Relaxed structures from a DFT study of Si substituting for Al at the coincidence interface of RuAl(110) with Si-terminated 3C-SiC(111)

They can include metastable forms and reference structures, such as a clean host or a free molecule. Learned potentials proposed many of the starting structures, and made any amorphous part.

A periodic cell (Al77C80Ru78Si81), relaxed in r2SCAN with the first 66 atoms held:
316
Lattice="-8.9482 8.4365 0 -5.9655 -12.6547 0 -0.5415 -0.1772 22.9711" pbc="T T T"
Si -8.289 -10.577 20.204
Si -5.266 -9.76 20.234
Si -10.53 -8.459 20.198
Si -4.512 -6.818 20.2
Si -12.781 -6.377 20.186
Si -9.772 -5.571 20.23
Si -6.78 -4.674 20.187
Si -14.988 -4.277 20.176
Si -3.815 -3.89 20.176
Si -11.979 -3.455 20.225
Si -9.026 -2.583 20.207
Si -6.049 -1.75 20.206
Si -3.044 -0.958 20.249
Si -11.249 -0.465 20.199
Si -8.294 0.38 20.213
Si -5.274 1.254 20.211
Si -10.504 2.497 20.154
Si -7.533 3.328 20.23
Si -9.776 5.386 20.202
Si -7.515 -7.658 20.253
C -7.003 -9.369 20.807
C -9.242 -7.257 20.842
C -3.278 -5.556 20.793
C -11.516 -5.171 20.834
C -8.513 -4.281 20.769
C -5.529 -3.414 20.829
C -2.553 -2.675 20.818
C -10.742 -2.168 20.755
C -12.961 -0.067 20.777
C -10.011 0.809 20.804
C -7.011 1.589 20.839
C -9.258 3.713 20.79
C -6.299 4.602 20.774
C -8.579 6.693 20.828
C -6.235 -6.356 20.936
C -13.73 -3.068 20.883
C -7.768 -1.312 20.882
C -4.812 -0.457 20.858
C -1.851 0.372 20.894
C -4.04 2.533 20.858
Ru -6.372 -0.106 22.499
Ru -6.388 -4.475 22.636
Ru -15.377 -4.432 22.608
Ru -3.488 -0.151 22.619
Ru -9.481 -8.559 22.699
Ru -6.478 -8.618 22.744
Ru -3.326 -4.41 22.695
Ru -9.369 -4.341 22.678
Ru -9.439 -0.077 22.74
Al -11.008 1.851 22.734
Al -10.937 -6.439 22.801
Ru -12.351 -4.352 22.76
Al -4.968 -2.362 22.795
Al -2.024 -2.256 22.817
Al -10.909 -2.214 22.808
Al -7.884 -2.237 22.832
Al -7.847 1.945 22.787
Ru -6.439 4.141 22.818
Al -7.944 6.161 22.79
Al -7.885 -10.7 22.891
Al -7.975 -6.51 22.857
Al -4.991 -6.472 22.894
Al -13.923 -2.303 22.874
Ru -12.575 -0.149 22.872
Al -4.851 2.02 22.853
Ru -9.382 3.953 22.886
Al -7.373 -4.192 1.831
Al -4.393 -4.211 1.837
Ru -5.883 -2.095 1.837
Al -4.425 0.011 1.85
Ru -8.902 2.17 1.821
Ru -8.887 6.312 1.835
Ru -5.908 -10.556 1.911
Al -10.325 -8.42 1.907
Al -7.415 -8.418 1.865
Ru -11.861 -6.313 1.897
Ru -8.9 -6.281 1.891
Ru -5.921 -6.312 1.931
Al -13.362 -4.21 1.899
Al -10.403 -4.178 1.91
Ru -11.874 -2.067 1.889
Ru -8.871 -2.094 1.86
Ru -2.936 -2.072 1.863
Al -10.334 0.012 1.906
Al -7.377 0.02 1.861
Al -1.4 -0.007 1.888
Ru -11.871 2.095 1.903
Ru -5.88 2.118 1.855
Ru -2.897 2.089 1.907
Al -4.482 -8.43 1.986
Al -10.456 4.244 1.953
Al -7.352 4.237 1.989
Al -7.377 -10.56 4.04
Ru -8.868 -8.441 3.989
Ru -5.929 -8.441 4.027
Al -10.375 -6.324 4.01
Al -7.405 -6.317 4.017
Al -4.416 -6.329 4.04
Ru -14.852 -4.23 3.994
Ru -11.881 -4.217 3.994
Ru -8.881 -4.203 3.972
Ru -5.897 -4.205 3.962
Ru -2.952 -4.215 4.003
Al -13.366 -2.104 4.034
Al -10.387 -2.096 3.998
Al -7.39 -2.095 3.986
Al -4.405 -2.099 4.003
Al -1.438 -2.111 3.995
Ru -11.87 0.012 4.018
Ru -8.884 0.018 3.977
Ru -5.902 0.003 3.962
Ru -2.919 -0.005 3.985
Al -10.38 2.118 4.008
Al -7.415 2.117 3.978
Al -4.407 2.107 4.007
Ru -8.906 4.221 4.001
Ru -5.887 4.215 4
Al -7.409 6.32 3.995
Al -10.371 -8.451 6.079
Al -7.391 -8.458 6.115
Al -4.421 -8.435 6.12
Ru -11.886 -6.338 6.098
Ru -8.874 -6.333 6.112
Al -13.37 -4.225 6.096
Al -10.384 -4.222 6.059
Al -7.399 -4.214 6.06
Al -4.423 -4.228 6.11
Ru -11.88 -2.103 6.149
Ru -8.909 -2.106 6.095
Ru -5.896 -2.121 6.101
Al -10.389 0.005 6.106
Al -7.403 -0.004 6.075
Al -4.405 -0.017 6.076
Al -1.437 -0.017 6.103
Ru -8.91 2.116 6.133
Ru -5.923 2.098 6.084
Ru -2.914 2.079 6.121
Al -10.393 4.21 6.11
Al -7.415 4.206 6.078
Ru -8.905 6.31 6.131
Ru -5.896 -10.557 6.172
Ru -5.918 -6.337 6.151
Ru -2.911 -2.126 6.152
Ru -11.874 2.12 6.152
Ru -8.913 -4.241 8.146
Al -7.416 -2.127 8.13
Al -4.457 2.082 8.134
Ru -8.887 -8.472 8.172
Al -10.37 -6.36 8.156
Ru -14.861 -4.265 8.21
Ru -5.947 -4.276 8.201
Ru -11.857 -4.241 8.179
Al -4.403 -2.16 8.245
Al -10.409 -2.092 8.233
Ru -2.935 -0.061 8.248
Ru -8.896 0.01 8.201
Ru -5.885 -0.038 8.157
Al -7.393 2.075 8.199
Ru -5.952 4.208 8.178
Al -7.412 6.331 8.227
Al -7.388 -10.583 8.259
Ru -5.908 -8.422 8.261
Al -7.435 -6.366 8.294
Al -4.434 -6.332 8.299
Ru -2.919 -4.23 8.258
Al -13.34 -2.113 8.302
Al -1.429 -2.14 8.331
Ru -11.892 0.052 8.251
Al -10.373 2.112 8.308
Ru -8.867 4.216 8.263
Al -10.387 -8.504 10.116
Si -7.384 4.191 10.126
Al -7.437 -8.551 10.207
Al -13.288 -4.21 10.184
Al -7.539 -4.247 10.186
Al -4.509 -4.233 10.158
Al -10.348 -4.147 10.212
Al -10.403 0.042 10.233
Al -7.315 0.004 10.191
Al -1.444 -0.036 10.247
Al -10.316 4.167 10.223
Al -4.448 -8.491 10.29
Ru -11.889 -6.429 10.333
Ru -8.858 -2.093 10.278
Ru -5.998 -2.146 10.264
Al -4.476 -0.129 10.278
Ru -2.98 2.044 10.324
Ru -5.822 2.09 10.322
Ru -5.894 -10.634 10.412
Ru -9.088 -6.349 10.39
Ru -11.819 -2.106 10.46
Ru -8.772 2.075 10.513
Ru -11.972 2.17 10.635
Ru -8.829 6.282 10.589
Ru -6.095 -6.318 10.824
Ru -2.91 -2.28 10.816
Si -10.398 2.424 12.526
Si -8.298 -10.521 12.594
Si -5.357 -9.768 12.603
Si -4.502 -6.819 12.605
Si -12.731 -6.343 12.567
Si -9.747 -5.489 12.594
Si -14.99 -4.116 12.616
Si -3.843 -3.758 12.642
Si -11.995 -3.282 12.633
Si -9.035 -2.522 12.621
Si -6.065 -1.639 12.575
Si -11.312 -0.565 12.644
Si -5.351 1.346 12.608
Si -7.587 3.295 12.601
Si -9.778 5.469 12.629
Si -10.558 -8.452 12.673
Si -7.58 -7.566 12.657
Si -6.779 -4.613 12.676
Si -3.109 -0.755 12.684
Si -8.329 0.502 12.651
C -3.273 -5.491 13.122
C -6.274 -6.336 13.203
C -11.501 -5.041 13.219
C -2.567 -2.501 13.19
C -8.521 6.775 13.164
C -7.069 -9.263 13.288
C -9.302 -7.184 13.298
C -8.515 -4.223 13.287
C -5.547 -3.353 13.286
C -7.788 -1.23 13.266
C -4.834 -0.369 13.279
C -13.036 -0.061 13.278
C -1.819 0.445 13.289
C -10.071 0.763 13.308
C -4.066 2.538 13.328
C -9.302 3.785 13.273
C -6.339 4.608 13.251
C -13.73 -2.96 13.353
C -10.723 -2.153 13.409
C -7.059 1.681 13.37
Si -3.294 -5.527 15.1
Si -11.513 -5.074 15.136
Si -2.587 -2.534 15.146
Si -8.534 6.731 15.128
Si -7.058 -9.288 15.174
Si -9.286 -7.193 15.188
Si -6.282 -6.359 15.154
Si -8.527 -4.232 15.171
Si -5.554 -3.38 15.165
Si -13.75 -2.971 15.2
Si -10.754 -2.14 15.235
Si -7.791 -1.262 15.164
Si -4.822 -0.404 15.166
Si -13.019 -0.048 15.165
Si -1.825 0.42 15.175
Si -10.038 0.792 15.177
Si -7.048 1.675 15.21
Si -4.06 2.523 15.199
Si -9.292 3.769 15.15
Si -6.312 4.61 15.151
C -5.031 -5.095 15.732
C -11.035 4.197 15.736
C -6.545 -10.983 15.804
C -8.776 -8.875 15.829
C -5.795 -8.043 15.794
C -11.029 -6.772 15.775
C -8.015 -5.936 15.78
C -13.257 -4.68 15.778
C -10.259 -3.845 15.824
C -7.278 -2.968 15.792
C -4.305 -2.114 15.774
C -12.502 -1.721 15.828
C -1.325 -1.294 15.76
C -9.51 -0.874 15.832
C -6.541 -0.018 15.826
C -3.554 0.823 15.816
C -11.775 1.232 15.766
C -8.798 2.08 15.796
C -5.798 2.937 15.817
C -8.047 5.036 15.765
Si -6.544 -10.991 17.689
Si -8.776 -8.879 17.712
Si -5.788 -8.058 17.698
Si -11.027 -6.785 17.675
Si -8.02 -5.95 17.689
Si -5.038 -5.109 17.65
Si -13.256 -4.684 17.672
Si -10.265 -3.845 17.708
Si -7.282 -2.982 17.681
Si -4.305 -2.14 17.678
Si -12.498 -1.727 17.703
Si -1.327 -1.313 17.677
Si -9.515 -0.876 17.697
Si -6.54 -0.023 17.705
Si -3.557 0.814 17.702
Si -11.765 1.219 17.664
Si -8.78 2.068 17.679
Si -5.794 2.932 17.692
Si -11.028 4.178 17.652
Si -8.041 5.014 17.671
C -8.275 -10.586 18.324
C -5.283 -9.761 18.324
C -10.513 -8.464 18.303
C -7.508 -7.626 18.341
C -4.546 -6.79 18.3
C -12.772 -6.373 18.294
C -9.763 -5.544 18.321
C -6.766 -4.687 18.287
C -15.003 -4.259 18.293
C -3.81 -3.84 18.272
C -12.011 -3.435 18.317
C -9.003 -2.573 18.316
C -6.032 -1.722 18.318
C -3.061 -0.89 18.334
C -11.249 -0.461 18.295
C -8.272 0.38 18.322
C -5.282 1.24 18.325
C -10.521 2.484 18.269
C -7.53 3.319 18.31
C -9.776 5.429 18.286

A slab (Al77C80Ru78Si81, net moment 11.5 μB), relaxed in r2SCAN with the first 66 atoms held:
316
Lattice="-8.9482 8.4365 0 -5.9655 -12.6547 0 0 0 33.66" pbc="T T F"
Si -3.815 -3.89 14.043
Si -0.074 -0.059 14.044
Si -10.504 2.497 14.022
Si -5.266 -9.76 14.102
Si -7.515 -7.658 14.121
Si -4.512 -6.818 14.068
Si -9.772 -5.571 14.098
Si -6.78 -4.674 14.054
Si -11.979 -3.455 14.092
Si -9.026 -2.583 14.074
Si -6.049 -1.75 14.074
Si -3.044 -0.958 14.117
Si -11.249 -0.465 14.066
Si -8.294 0.38 14.081
Si -5.274 1.254 14.079
Si -2.323 2.077 14.072
Si -7.533 3.328 14.097
Si -4.564 4.195 14.066
Si -9.776 5.386 14.07
Si -6.815 6.277 14.053
C -4.012 -8.504 14.644
C -8.513 -4.281 14.636
C -10.742 -2.168 14.622
C -6.299 4.602 14.642
C -7.003 -9.369 14.675
C -9.242 -7.257 14.709
C -3.278 -5.556 14.661
C -11.516 -5.171 14.701
C -5.529 -3.414 14.696
C -2.553 -2.675 14.686
C -7.768 -1.312 14.749
C -4.812 -0.457 14.726
C -10.011 0.809 14.672
C -7.011 1.589 14.706
C -4.04 2.533 14.726
C -9.258 3.713 14.658
C -8.579 6.693 14.696
C -6.235 -6.356 14.803
C -13.73 -3.068 14.751
C -1.851 0.372 14.762
Ru -6.372 -0.106 16.366
Ru -6.388 -4.475 16.504
Ru -9.369 -4.341 16.546
Ru -3.488 -0.151 16.487
Ru -0.463 -0.214 16.475
Ru -9.481 -8.559 16.567
Ru -6.478 -8.618 16.611
Ru -12.351 -4.352 16.628
Ru -3.326 -4.41 16.563
Ru -9.439 -0.077 16.608
Al -11.008 1.851 16.601
Al -7.975 -6.51 16.725
Al -10.937 -6.439 16.668
Al -4.968 -2.362 16.663
Al -13.923 -2.303 16.742
Al -2.024 -2.256 16.685
Al -10.909 -2.214 16.676
Al -7.884 -2.237 16.699
Ru -12.575 -0.149 16.739
Al -7.847 1.945 16.654
Al -4.851 2.02 16.721
Ru -6.439 4.141 16.685
Al -7.944 6.161 16.658
Al -7.885 -10.7 16.758
Al -4.991 -6.472 16.762
Ru -9.382 3.953 16.754
Si -5.338 -9.701 6.504
Si -7.564 -7.611 6.519
Si -4.591 -6.765 6.51
Si -9.779 -5.51 6.52
Si -6.808 -4.667 6.521
Si -3.834 -3.812 6.505
Si -9.023 -2.555 6.514
Si -6.063 -1.706 6.511
Si -3.094 -0.865 6.515
Si -11.295 -0.419 6.507
Si -0.131 -0.042 6.513
Si -8.303 0.4 6.506
Si -5.321 1.243 6.515
Si -2.344 2.081 6.515
Si -10.543 2.509 6.501
Si -7.565 3.346 6.508
Si -4.574 4.193 6.519
Si -9.809 5.456 6.513
Si -6.838 6.286 6.514
Si -12.04 -3.395 6.851
C -7.062 -9.308 7.13
C -4.079 -8.464 7.121
C -9.297 -7.198 7.138
C -6.317 -6.359 7.139
C -3.332 -5.513 7.108
C -11.534 -5.098 7.105
C -8.546 -4.247 7.134
C -5.566 -3.402 7.125
C -13.781 -2.98 7.093
C -2.586 -2.558 7.128
C -10.78 -2.133 7.096
C -7.798 -1.291 7.132
C -4.82 -0.448 7.135
C -1.841 0.392 7.14
C -10.038 0.814 7.123
C -7.056 1.657 7.126
C -4.071 2.502 7.135
C -9.296 3.766 7.12
C -6.311 4.609 7.123
C -8.556 6.716 7.133
Si -7.054 -9.307 9.033
Si -4.072 -8.467 9.028
Si -9.287 -7.205 9.039
Si -6.307 -6.364 9.038
Si -3.326 -5.52 9.012
Si -8.535 -4.254 9.041
Si -5.557 -3.409 9.026
Si -2.583 -2.567 9.027
Si -7.787 -1.297 9.032
Si -4.814 -0.454 9.035
Si -1.84 0.384 9.039
Si -10.035 0.813 9.023
Si -7.051 1.653 9.026
Si -4.067 2.498 9.037
Si -9.293 3.757 9.021
Si -6.312 4.599 9.026
Si -8.555 6.705 9.037
Si -11.528 -5.102 9.067
Si -13.776 -2.983 9.06
Si -10.773 -2.138 9.063
C -6.555 -11.005 9.649
C -11.028 -6.79 9.648
C -5.056 -5.104 9.639
C -13.27 -4.681 9.648
C -2.078 -4.262 9.636
C -12.514 -1.73 9.646
C -9.524 -0.883 9.638
C -11.771 1.224 9.634
C -8.784 2.065 9.641
C -5.801 2.912 9.646
C -8.043 5.013 9.647
C -8.781 -8.895 9.661
C -5.801 -8.06 9.658
C -8.041 -5.947 9.662
C -10.274 -3.838 9.66
C -7.288 -2.992 9.652
C -4.313 -2.146 9.654
C -1.337 -1.307 9.659
C -6.545 -0.036 9.657
C -3.565 0.803 9.664
Si -5.049 -5.112 11.533
Si -2.075 -4.269 11.533
Si -9.524 -0.885 11.546
Si -11.764 1.212 11.535
Si -8.776 2.057 11.541
Si -5.797 2.916 11.546
Si -8.044 5.001 11.55
Si -6.545 -11.003 11.556
Si -8.778 -8.89 11.566
Si -5.79 -8.066 11.565
Si -11.029 -6.794 11.555
Si -8.032 -5.955 11.564
Si -13.264 -4.684 11.553
Si -10.27 -3.843 11.575
Si -7.284 -2.996 11.551
Si -4.31 -2.156 11.552
Si -12.502 -1.734 11.561
Si -1.335 -1.32 11.559
Si -6.543 -0.034 11.559
Si -3.561 0.801 11.565
C -3.81 -3.849 12.146
C -11.251 -0.473 12.144
C -10.515 2.471 12.134
C -5.283 -9.77 12.176
C -7.514 -7.635 12.196
C -4.548 -6.798 12.164
C -9.774 -5.544 12.182
C -6.776 -4.695 12.159
C -12.014 -3.436 12.172
C -9.008 -2.576 12.166
C -6.039 -1.73 12.176
C -3.068 -0.897 12.201
C -0.092 -0.046 12.161
C -8.276 0.367 12.167
C -5.286 1.23 12.178
C -2.311 2.06 12.175
C -7.527 3.307 12.17
C -4.55 4.177 12.154
C -9.775 5.423 12.16
C -6.809 6.278 12.155
Ru -6.447 -10.724 18.745
Al -7.957 -8.585 18.704
Ru -12.399 -6.478 18.741
Ru -3.459 -6.506 18.742
Ru -9.441 -6.445 18.728
Al -13.895 -4.378 18.742
Al -7.913 -4.361 18.678
Al -4.936 -4.38 18.679
Ru -9.409 -2.263 18.696
Ru -6.423 -2.258 18.671
Ru -12.41 -2.237 18.727
Ru -3.475 -2.239 18.698
Al -10.872 -0.158 18.745
Al -4.962 -0.155 18.696
Al -1.944 -0.174 18.729
Al -7.914 -0.148 18.704
Ru -3.437 1.926 18.742
Ru -9.438 1.997 18.669
Ru -6.419 1.951 18.695
Al -4.901 4.067 18.746
Ru -9.423 6.147 18.678
Al -5.02 -8.596 18.824
Ru -6.463 -6.478 18.766
Al -10.94 -4.347 18.76
Al -10.99 4.077 18.79
Al -7.886 4.071 18.829
Ru -9.41 -8.592 20.836
Ru -9.416 -4.36 20.835
Ru -6.44 -4.363 20.814
Ru -3.486 -4.371 20.842
Al -10.907 -2.256 20.831
Al -7.924 -2.255 20.815
Al -4.957 -2.256 20.827
Al -1.97 -2.268 20.824
Ru -6.439 -0.15 20.814
Ru -3.46 -0.162 20.835
Ru -0.471 -0.168 20.836
Ru -9.411 -0.143 20.826
Al -10.908 1.959 20.835
Al -7.938 1.962 20.814
Al -4.944 1.951 20.843
Ru -9.435 4.065 20.845
Al -7.933 6.163 20.833
Al -7.928 -10.718 20.86
Ru -6.471 -8.597 20.864
Al -10.912 -6.477 20.851
Al -7.948 -6.472 20.853
Al -4.954 -6.488 20.858
Ru -12.411 -4.375 20.853
Al -13.9 -2.263 20.851
Ru -12.4 -0.15 20.855
Ru -6.417 4.058 20.854
Al -4.95 -8.592 22.947
Al -10.907 -4.373 22.948
Al -7.927 -4.369 22.942
Al -4.965 -4.373 22.949
Ru -9.419 -2.262 22.947
Ru -6.444 -2.259 22.948
Al -10.905 -0.153 22.942
Al -7.929 -0.152 22.939
Al -4.954 -0.152 22.942
Al -1.968 -0.158 22.948
Al -10.924 4.063 22.94
Al -7.936 4.064 22.932
Al -4.938 4.065 22.947
Ru -6.439 -10.706 22.97
Al -7.937 -8.593 22.96
Ru -12.413 -6.483 22.96
Ru -9.42 -6.481 22.964
Ru -6.447 -6.481 22.965
Ru -3.456 -6.481 22.961
Al -13.902 -4.376 22.957
Ru -12.402 -2.266 22.957
Ru -3.463 -2.264 22.951
Ru -9.42 1.956 22.954
Ru -6.447 1.957 22.95
Ru -3.455 1.954 22.961
Ru -9.427 6.171 22.956
Ru -6.435 -8.596 25.041
Al -10.913 -6.471 25.043
Ru -3.462 -4.37 25.039
Ru -12.402 -0.156 25.041
Ru -9.42 -0.156 25.043
Ru -6.445 -0.151 25.048
Ru -3.465 -0.151 25.049
Al -4.955 1.943 25.038
Ru -9.428 4.067 25.03
Ru -6.434 4.066 25.043
Al -7.936 -10.699 25.08
Ru -9.435 -8.593 25.055
Al -7.934 -6.488 25.079
Al -4.953 -6.482 25.062
Ru -12.4 -4.378 25.05
Ru -9.418 -4.377 25.051
Ru -6.446 -4.372 25.05
Al -13.891 -2.27 25.067
Al -10.907 -2.267 25.057
Al -7.932 -2.263 25.051
Al -4.956 -2.262 25.054
Al -1.974 -2.259 25.059
Ru -0.479 -0.156 25.051
Al -10.912 1.955 25.059
Al -7.931 1.96 25.069
Al -7.934 6.172 25.075
Si -4.956 4.062 26.998
Al -7.871 -8.603 27.136
Al -4.936 -8.602 27.126
Ru -3.456 -6.483 27.149
Al -13.873 -4.409 27.134
Al -10.902 -4.411 27.129
Al -7.946 -4.411 27.138
Al -4.947 -4.368 27.127
Al -10.913 -0.163 27.125
Al -7.921 -0.121 27.131
Al -4.964 -0.118 27.128
Al -1.994 -0.116 27.135
Al -10.926 4.075 27.118
Al -7.994 4.076 27.125
Ru -6.418 -10.718 27.161
Ru -12.368 -6.573 27.155
Ru -9.46 -6.581 27.159
Ru -6.428 -6.483 27.163
Ru -12.39 -2.283 27.155
Ru -9.409 -2.27 27.151
Ru -6.453 -2.261 27.151
Ru -3.474 -2.245 27.152
Ru -9.434 1.957 27.153
Ru -6.411 2.048 27.152
Ru -3.502 2.045 27.158
Ru -9.448 6.193 27.155
